Relaxed structures: Pm-3m MgPd(111) on P-3m1 NiTe2(0001)

7 cells of MgPd(111) on 9 of NiTe2(0001), with [12-3] along [11-20]; the film is strained by −1.8% and −1.8% in the plane and +1.4% along its normal. The learned potential PET-MAD placed the film on the substrate, for up to three pairs of terminations. DFT then relaxed up to 6 Å on each side of the interface, with the rest of the substrate held and the rest of the film rigid, and the same atoms of each slab alone.

The interface (49 Mg, 27 Ni, 49 Pd and 54 Te atoms), relaxed in r2SCAN+rVV10:
179
Lattice="11.5471 0 0 -5.7736 10.0001 0 0 0 40.32" pbc="T T F"
Te 1.924 1.106 6.637
Te 5.773 1.106 6.637
Te 9.623 1.106 6.637
Te 0 4.439 6.637
Te 3.849 4.439 6.637
Te 7.698 4.439 6.637
Te -1.925 7.772 6.637
Te 1.924 7.772 6.637
Te 5.773 7.772 6.637
Ni 1.925 3.326 7.964
Ni 5.774 3.326 7.964
Ni 9.623 3.326 7.964
Ni 0.001 6.659 7.964
Ni 3.85 6.659 7.964
Ni 7.699 6.659 7.964
Ni -1.924 9.993 7.964
Ni 1.925 9.993 7.964
Ni 5.774 9.993 7.964
Te -0.001 2.217 9.242
Te 3.848 2.217 9.242
Te 7.697 2.217 9.242
Te -1.926 5.55 9.242
Te 1.923 5.55 9.242
Te 5.772 5.55 9.242
Te -3.85 8.884 9.242
Te -0.001 8.884 9.242
Te 3.848 8.884 9.242
Te 1.924 1.111 11.976
Te 5.774 1.111 11.976
Te 9.623 1.111 11.976
Te 0 4.444 11.976
Te 3.849 4.444 11.976
Te 7.698 4.444 11.976
Te -1.924 7.778 11.976
Te 1.924 7.778 11.976
Te 5.774 7.778 11.976
Ni 0 0 13.279
Ni 3.849 0 13.279
Ni 7.698 0 13.279
Ni -1.925 3.333 13.279
Ni 1.924 3.333 13.279
Ni 5.774 3.333 13.279
Ni -3.849 6.667 13.279
Ni 0 6.667 13.279
Ni 3.849 6.667 13.279
Te 0 2.222 14.581
Te 3.849 2.222 14.581
Te 7.698 2.222 14.581
Te -1.924 5.556 14.581
Te 1.925 5.556 14.581
Te 5.774 5.556 14.581
Te -3.849 8.889 14.581
Te 0 8.889 14.581
Te 3.849 8.889 14.581
Te 1.961 7.753 16.928
Te 1.932 1.101 17.197
Te 9.63 1.145 17.248
Te 3.916 4.407 17.259
Te -1.959 7.742 17.256
Te 5.896 1.272 17.357
Te -0.188 4.447 17.357
Te 5.882 7.582 17.364
Te 7.71 4.44 17.852
Ni 1.977 9.911 18.345
Ni 3.787 6.638 18.397
Ni 0.047 6.742 18.357
Ni 11.533 0.016 18.487
Ni 1.958 3.334 18.482
Ni -1.931 9.975 18.477
Ni 9.684 3.174 18.798
Ni 5.633 3.352 18.831
Ni -3.739 6.782 18.822
Te 0.062 8.926 19.645
Te 1.854 5.583 19.66
Te 3.848 8.82 19.657
Te 0.189 2.255 19.944
Te 3.776 2.036 19.956
Te -3.98 9.034 19.963
Te 8.256 2.042 20.713
Te 5.299 5.197 20.692
Te -2.025 6.151 20.723
Pd 5.857 2.653 21.717
Pd -1.366 3.765 21.745
Pd 7.038 6.926 21.751
Pd 1.923 1.112 21.955
Pd 2.906 5.481 22.027
Pd -0.56 8.088 22.023
Pd 3.423 9.799 22.02
Mg 6.687 0.173 22.586
Mg 7.694 4.447 22.601
Mg 0.362 5.72 22.589
Mg 4.479 7.471 22.595
Mg -0.535 1.505 22.76
Mg 3.485 3.052 22.757
Mg -2.96 8.79 22.761
Pd 8.475 2.034 23.61
Pd 5.213 4.984 23.599
Pd -2.157 6.336 23.604
Pd 1.916 7.785 23.631
Pd 4.372 0.687 23.706
Pd 1.065 3.453 23.705
Pd 6.093 9.208 23.709
Mg 6.028 2.592 24.5
Mg -1.408 3.942 24.504
Mg 6.909 6.823 24.508
Mg 1.92 1.117 24.617
Mg 2.733 5.416 24.615
Mg -0.541 8.266 24.613
Mg 3.563 9.675 24.613
Pd 6.862 0.198 25.437
Pd 7.695 4.452 25.426
Pd 0.246 5.862 25.44
Pd 4.419 7.301 25.441
Pd -0.562 1.589 25.509
Pd 3.568 3.037 25.502
Pd -3.021 8.733 25.505
Mg 4.402 0.649 26.401
Mg 8.503 2.08 26.372
Mg 1.082 3.503 26.401
Mg 5.232 4.934 26.369
Mg -2.209 6.34 26.372
Mg 1.916 7.786 26.373
Mg 6.041 9.201 26.402
Pd 1.916 1.118 27.312
Pd 6.04 2.546 27.312
Pd -1.383 3.975 27.312
Pd 2.741 5.404 27.312
Pd 6.865 6.832 27.312
Pd -0.559 8.261 27.312
Pd 3.565 9.689 27.312
Mg 6.865 0.165 28.232
Mg -0.559 1.594 28.232
Mg 3.565 3.023 28.232
Mg 7.689 4.451 28.232
Mg 0.266 5.88 28.232
Mg 4.39 7.308 28.232
Mg -3.033 8.737 28.232
Pd 4.391 0.642 29.133
Pd 8.515 2.071 29.133
Pd 1.092 3.5 29.133
Pd 5.216 4.928 29.133
Pd -2.207 6.357 29.133
Pd 1.917 7.785 29.133
Pd 6.041 9.214 29.133
Mg 1.917 1.119 30.023
Mg 6.041 2.547 30.023
Mg -1.382 3.976 30.023
Mg 2.742 5.404 30.023
Mg 6.866 6.833 30.023
Mg -0.558 8.262 30.023
Mg 3.566 9.69 30.023
Pd 6.866 0.168 30.956
Pd -0.557 1.596 30.956
Pd 3.567 3.025 30.956
Pd 7.691 4.454 30.956
Pd 0.268 5.882 30.956
Pd 4.392 7.311 30.956
Pd -3.031 8.739 30.956
Mg 4.392 0.645 31.913
Mg 8.516 2.074 31.913
Mg 1.093 3.503 31.913
Mg 5.217 4.931 31.913
Mg -2.206 6.36 31.913
Mg 1.918 7.788 31.913
Mg 6.042 9.217 31.913
Pd 1.917 1.122 32.672
Pd 6.041 2.551 32.672
Pd -1.382 3.979 32.672
Pd 2.742 5.408 32.672
Pd 6.866 6.837 32.672
Pd -0.557 8.265 32.672
Pd 3.567 9.694 32.672
Mg 6.866 0.172 33.739
Mg -0.557 1.6 33.739
Mg 3.567 3.029 33.739
Mg 7.691 4.457 33.739
Mg 0.268 5.886 33.739
Mg 4.392 7.314 33.739
Mg -3.031 8.743 33.739

The strained slab of Pm-3m MgPd(111) alone (49 Mg and 49 Pd atoms), relaxed in r2SCAN+rVV10:
98
Lattice="11.5471 0 0 -5.7736 10.0001 0 0 0 25.6" pbc="T T F"
Pd 1.912 1.119 6.951
Pd 6.036 2.547 6.95
Pd -1.388 3.976 6.95
Pd 2.737 5.404 6.951
Pd 6.861 6.832 6.95
Pd -0.563 8.261 6.95
Pd 3.561 9.69 6.951
Mg 6.858 0.167 7.539
Mg -0.564 1.596 7.538
Mg 3.56 3.024 7.538
Mg 7.684 4.453 7.54
Mg 0.261 5.881 7.539
Mg 4.385 7.31 7.539
Mg -3.039 8.738 7.538
Pd 4.384 0.642 8.522
Pd 8.508 2.071 8.522
Pd 1.085 3.499 8.522
Pd 5.209 4.928 8.522
Pd -2.214 6.357 8.522
Pd 1.91 7.785 8.522
Pd 6.034 9.214 8.522
Mg 1.912 1.121 9.476
Mg 6.036 2.549 9.476
Mg -1.387 3.978 9.475
Mg 2.737 5.407 9.476
Mg 6.861 6.835 9.475
Mg -0.563 8.264 9.476
Mg 3.561 9.692 9.476
Pd 6.859 0.171 10.398
Pd -0.564 1.6 10.398
Pd 3.56 3.028 10.398
Pd 7.684 4.457 10.398
Pd 0.261 5.885 10.398
Pd 4.385 7.314 10.398
Pd -3.038 8.743 10.398
Mg 4.385 0.643 11.273
Mg 8.509 2.071 11.273
Mg 1.086 3.5 11.273
Mg 5.21 4.928 11.273
Mg -2.213 6.357 11.273
Mg 1.91 7.785 11.273
Mg 6.035 9.214 11.273
Pd 1.911 1.117 12.211
Pd 6.035 2.546 12.211
Pd -1.388 3.975 12.211
Pd 2.736 5.403 12.211
Pd 6.86 6.832 12.211
Pd -0.563 8.26 12.211
Pd 3.561 9.689 12.211
Mg 6.86 0.165 13.131
Mg -0.563 1.594 13.131
Mg 3.561 3.022 13.131
Mg 7.685 4.451 13.131
Mg 0.261 5.879 13.131
Mg 4.385 7.308 13.131
Mg -3.038 8.736 13.131
Pd 4.386 0.642 14.033
Pd 8.51 2.071 14.033
Pd 1.087 3.499 14.033
Pd 5.211 4.928 14.033
Pd -2.212 6.356 14.033
Pd 1.912 7.785 14.033
Pd 6.036 9.213 14.033
Mg 1.912 1.118 14.922
Mg 6.036 2.547 14.922
Mg -1.387 3.975 14.922
Mg 2.737 5.404 14.922
Mg 6.861 6.833 14.922
Mg -0.562 8.261 14.922
Mg 3.562 9.69 14.922
Pd 6.861 0.167 15.855
Pd -0.562 1.596 15.855
Pd 3.562 3.025 15.855
Pd 7.686 4.453 15.855
Pd 0.263 5.882 15.855
Pd 4.387 7.31 15.855
Pd -3.036 8.739 15.855
Mg 4.387 0.645 16.812
Mg 8.511 2.074 16.812
Mg 1.088 3.502 16.812
Mg 5.212 4.931 16.812
Mg -2.211 6.359 16.812
Mg 1.913 7.788 16.812
Mg 6.037 9.216 16.812
Pd 1.912 1.122 17.572
Pd 6.036 2.55 17.572
Pd -1.387 3.979 17.572
Pd 2.737 5.408 17.572
Pd 6.861 6.836 17.572
Pd -0.562 8.265 17.572
Pd 3.562 9.693 17.572
Mg 6.861 0.171 18.639
Mg -0.562 1.6 18.639
Mg 3.562 3.028 18.639
Mg 7.686 4.457 18.639
Mg 0.263 5.885 18.639
Mg 4.387 7.314 18.639
Mg -3.036 8.743 18.639

The interface (49 Mg, 27 Ni, 49 Pd and 54 Te atoms), relaxed in r2SCAN+rVV10:
179
Lattice="11.5471 0 0 -5.7736 10.0001 0 0 0 40.32" pbc="T T F"
Te 1.924 1.106 6.615
Te 5.773 1.106 6.615
Te 9.623 1.106 6.615
Te 0 4.439 6.615
Te 3.849 4.439 6.615
Te 7.698 4.439 6.615
Te -1.925 7.772 6.615
Te 1.924 7.772 6.615
Te 5.773 7.772 6.615
Ni 1.925 3.326 7.942
Ni 5.774 3.326 7.942
Ni 9.623 3.326 7.942
Ni 0.001 6.659 7.942
Ni 3.85 6.659 7.942
Ni 7.699 6.659 7.942
Ni -1.924 9.993 7.942
Ni 1.925 9.993 7.942
Ni 5.774 9.993 7.942
Te -0.001 2.217 9.221
Te 3.848 2.217 9.221
Te 7.697 2.217 9.221
Te -1.926 5.55 9.221
Te 1.923 5.55 9.221
Te 5.772 5.55 9.221
Te -3.85 8.884 9.221
Te -0.001 8.884 9.221
Te 3.848 8.884 9.221
Te 1.924 1.111 11.955
Te 5.774 1.111 11.955
Te 9.623 1.111 11.955
Te 0 4.444 11.955
Te 3.849 4.444 11.955
Te 7.698 4.444 11.955
Te -1.924 7.778 11.955
Te 1.924 7.778 11.955
Te 5.774 7.778 11.955
Ni 0 0 13.257
Ni 3.849 0 13.257
Ni 7.698 0 13.257
Ni -1.925 3.333 13.257
Ni 1.924 3.333 13.257
Ni 5.774 3.333 13.257
Ni -3.849 6.667 13.257
Ni 0 6.667 13.257
Ni 3.849 6.667 13.257
Te 0 2.222 14.559
Te 3.849 2.222 14.559
Te 7.698 2.222 14.559
Te -1.924 5.556 14.559
Te 1.925 5.556 14.559
Te 5.774 5.556 14.559
Te -3.849 8.889 14.559
Te 0 8.889 14.559
Te 3.849 8.889 14.559
Te 2.025 1.117 16.909
Te 9.632 1.11 17.14
Te 5.881 0.811 17.162
Te 3.907 4.49 17.216
Te 7.657 4.471 17.219
Te 0.071 4.553 17.323
Te -1.848 7.619 17.327
Te 5.591 7.736 17.316
Te 1.951 7.746 17.681
Ni 0.031 0.047 18.284
Ni 5.759 3.221 18.273
Ni 2.001 3.311 18.402
Ni -1.921 9.943 18.394
Ni 9.629 3.289 18.467
Ni 7.755 0.068 18.646
Ni 7.685 6.67 18.567
Ni 3.889 6.571 18.807
Ni -0.013 6.584 18.917
Te -3.916 8.982 19.539
Te 0.109 2.184 19.608
Te 3.929 2.163 19.611
Te 7.535 2.326 19.761
Te -2.016 5.261 20.097
Te 2.13 5.443 20.301
Te 5.918 5.951 20.318
Te -0.497 8.65 20.431
Te 3.695 9.488 20.464
Mg 6.736 0.411 21.976
Mg 7.363 4.282 22.05
Mg -0.084 6.04 22.021
Mg 3.977 7.234 22.006
Mg -0.933 1.673 22.129
Mg 3.202 3.037 22.129
Mg -3.337 8.786 22.183
Pd 6.481 6.811 23.012
Pd -1.715 4.103 23.073
Pd 2.357 5.427 23.068
Pd -0.872 8.35 23.103
Pd 3.25 9.718 23.138
Pd 1.562 1.159 23.217
Pd 5.705 2.558 23.249
Mg 0.714 3.555 23.944
Mg 4.854 4.954 23.941
Mg -2.575 6.421 23.926
Mg 1.58 7.842 23.944
Mg 5.703 9.203 23.928
Mg 4.056 0.683 23.96
Mg 8.218 2.13 23.998
Pd 6.546 0.215 24.845
Pd 7.342 4.5 24.84
Pd -0.085 5.952 24.829
Pd 4.032 7.329 24.833
Pd -0.887 1.621 24.865
Pd 3.204 3.067 24.86
Pd -3.379 8.773 24.864
Mg 1.571 1.157 25.828
Mg 5.7 2.591 25.839
Mg -1.726 4.026 25.774
Mg 2.382 5.443 25.787
Mg 6.515 6.864 25.762
Mg -0.896 8.31 25.799
Mg 3.229 9.725 25.812
Pd 4.044 0.681 26.717
Pd 8.177 2.113 26.735
Pd 0.738 3.541 26.715
Pd 4.864 4.974 26.712
Pd -2.554 6.398 26.709
Pd 1.573 7.824 26.715
Pd 5.7 9.24 26.71
Mg 6.518 0.203 27.625
Mg -0.905 1.631 27.625
Mg 3.219 3.06 27.625
Mg 7.343 4.489 27.625
Mg -0.08 5.917 27.625
Mg 4.044 7.346 27.625
Mg -3.379 8.774 27.625
Pd 1.57 1.155 28.545
Pd 5.694 2.584 28.545
Pd -1.73 4.012 28.545
Pd 2.394 5.441 28.545
Pd 6.518 6.87 28.545
Pd -0.905 8.298 28.545
Pd 3.219 9.727 28.545
Mg 4.044 0.679 29.461
Mg 8.168 2.108 29.461
Mg 0.745 3.536 29.461
Mg 4.869 4.965 29.461
Mg -2.555 6.393 29.461
Mg 1.569 7.822 29.461
Mg 5.693 9.251 29.461
Pd 6.517 0.204 30.341
Pd -0.906 1.632 30.341
Pd 3.218 3.061 30.341
Pd 7.342 4.49 30.341
Pd -0.081 5.918 30.341
Pd 4.043 7.347 30.341
Pd -3.38 8.775 30.341
Mg 1.568 1.156 31.25
Mg 5.692 2.585 31.25
Mg -1.731 4.014 31.25
Mg 2.393 5.442 31.25
Mg 6.517 6.871 31.25
Mg -0.906 8.299 31.25
Mg 3.218 9.728 31.25
Pd 4.042 0.682 32.218
Pd 8.166 2.111 32.218
Pd 0.742 3.539 32.218
Pd 4.866 4.968 32.218
Pd -2.557 6.396 32.218
Pd 1.567 7.825 32.218
Pd 5.691 9.254 32.218
Mg 6.515 0.206 33.138
Mg -0.908 1.635 33.138
Mg 3.216 3.063 33.138
Mg 7.34 4.492 33.138
Mg -0.083 5.921 33.138
Mg 4.041 7.349 33.138
Mg -3.382 8.778 33.138
Pd 1.566 1.158 33.788
Pd 5.69 2.586 33.788
Pd -1.733 4.015 33.788
Pd 2.391 5.444 33.788
Pd 6.515 6.872 33.788
Pd -0.908 8.301 33.788
Pd 3.215 9.729 33.788

The strained slab of Pm-3m MgPd(111) alone (49 Mg and 49 Pd atoms), relaxed in r2SCAN+rVV10:
98
Lattice="11.5471 0 0 -5.7736 10.0001 0 0 0 25.6" pbc="T T F"
Mg 6.518 0.199 6.965
Mg -0.904 1.627 6.965
Mg 3.22 3.056 6.965
Mg 7.343 4.485 6.965
Mg -0.079 5.913 6.965
Mg 4.044 7.342 6.965
Mg -3.379 8.771 6.965
Pd 1.572 1.152 7.989
Pd 5.695 2.58 7.989
Pd -1.728 4.009 7.988
Pd 2.396 5.438 7.988
Pd 6.52 6.866 7.988
Pd -0.903 8.295 7.988
Pd 3.221 9.723 7.988
Mg 4.044 0.675 8.757
Mg 8.168 2.104 8.755
Mg 0.745 3.532 8.756
Mg 4.869 4.961 8.756
Mg -2.554 6.389 8.756
Mg 1.57 7.818 8.756
Mg 5.694 9.247 8.756
Pd 6.517 0.198 9.736
Pd -0.907 1.626 9.736
Pd 3.217 3.055 9.736
Pd 7.341 4.483 9.736
Pd -0.082 5.912 9.736
Pd 4.042 7.34 9.736
Pd -3.381 8.769 9.736
Mg 1.57 1.151 10.654
Mg 5.694 2.579 10.654
Mg -1.729 4.008 10.654
Mg 2.395 5.436 10.654
Mg 6.519 6.865 10.653
Mg -0.904 8.293 10.654
Mg 3.22 9.722 10.654
Pd 4.045 0.674 11.55
Pd 8.169 2.102 11.549
Pd 0.746 3.531 11.55
Pd 4.87 4.96 11.549
Pd -2.553 6.388 11.55
Pd 1.571 7.817 11.55
Pd 5.695 9.245 11.55
Mg 6.518 0.198 12.473
Mg -0.906 1.626 12.473
Mg 3.219 3.055 12.473
Mg 7.342 4.483 12.473
Mg -0.081 5.912 12.473
Mg 4.043 7.341 12.473
Mg -3.38 8.769 12.473
Pd 1.569 1.15 13.392
Pd 5.693 2.579 13.392
Pd -1.73 4.007 13.392
Pd 2.394 5.436 13.392
Pd 6.518 6.864 13.392
Pd -0.906 8.293 13.392
Pd 3.219 9.722 13.392
Mg 4.043 0.674 14.308
Mg 8.167 2.103 14.308
Mg 0.744 3.531 14.308
Mg 4.868 4.96 14.308
Mg -2.555 6.388 14.308
Mg 1.569 7.817 14.308
Mg 5.693 9.245 14.308
Pd 6.516 0.199 15.188
Pd -0.907 1.627 15.188
Pd 3.217 3.056 15.188
Pd 7.341 4.485 15.188
Pd -0.082 5.913 15.188
Pd 4.042 7.342 15.188
Pd -3.381 8.77 15.188
Mg 1.568 1.151 16.098
Mg 5.692 2.58 16.098
Mg -1.732 4.009 16.098
Mg 2.392 5.437 16.098
Mg 6.516 6.866 16.098
Mg -0.907 8.294 16.098
Mg 3.217 9.723 16.098
Pd 4.041 0.677 17.065
Pd 8.165 2.106 17.065
Pd 0.742 3.534 17.065
Pd 4.866 4.963 17.065
Pd -2.558 6.391 17.065
Pd 1.566 7.82 17.065
Pd 5.69 9.249 17.065
Mg 6.515 0.201 17.985
Mg -0.908 1.63 17.985
Mg 3.215 3.058 17.985
Mg 7.339 4.487 17.985
Mg -0.084 5.916 17.985
Mg 4.04 7.344 17.985
Mg -3.383 8.773 17.985
Pd 1.565 1.153 18.635
Pd 5.689 2.581 18.635
Pd -1.734 4.01 18.635
Pd 2.39 5.438 18.635
Pd 6.514 6.867 18.635
Pd -0.909 8.296 18.635
Pd 3.215 9.724 18.635
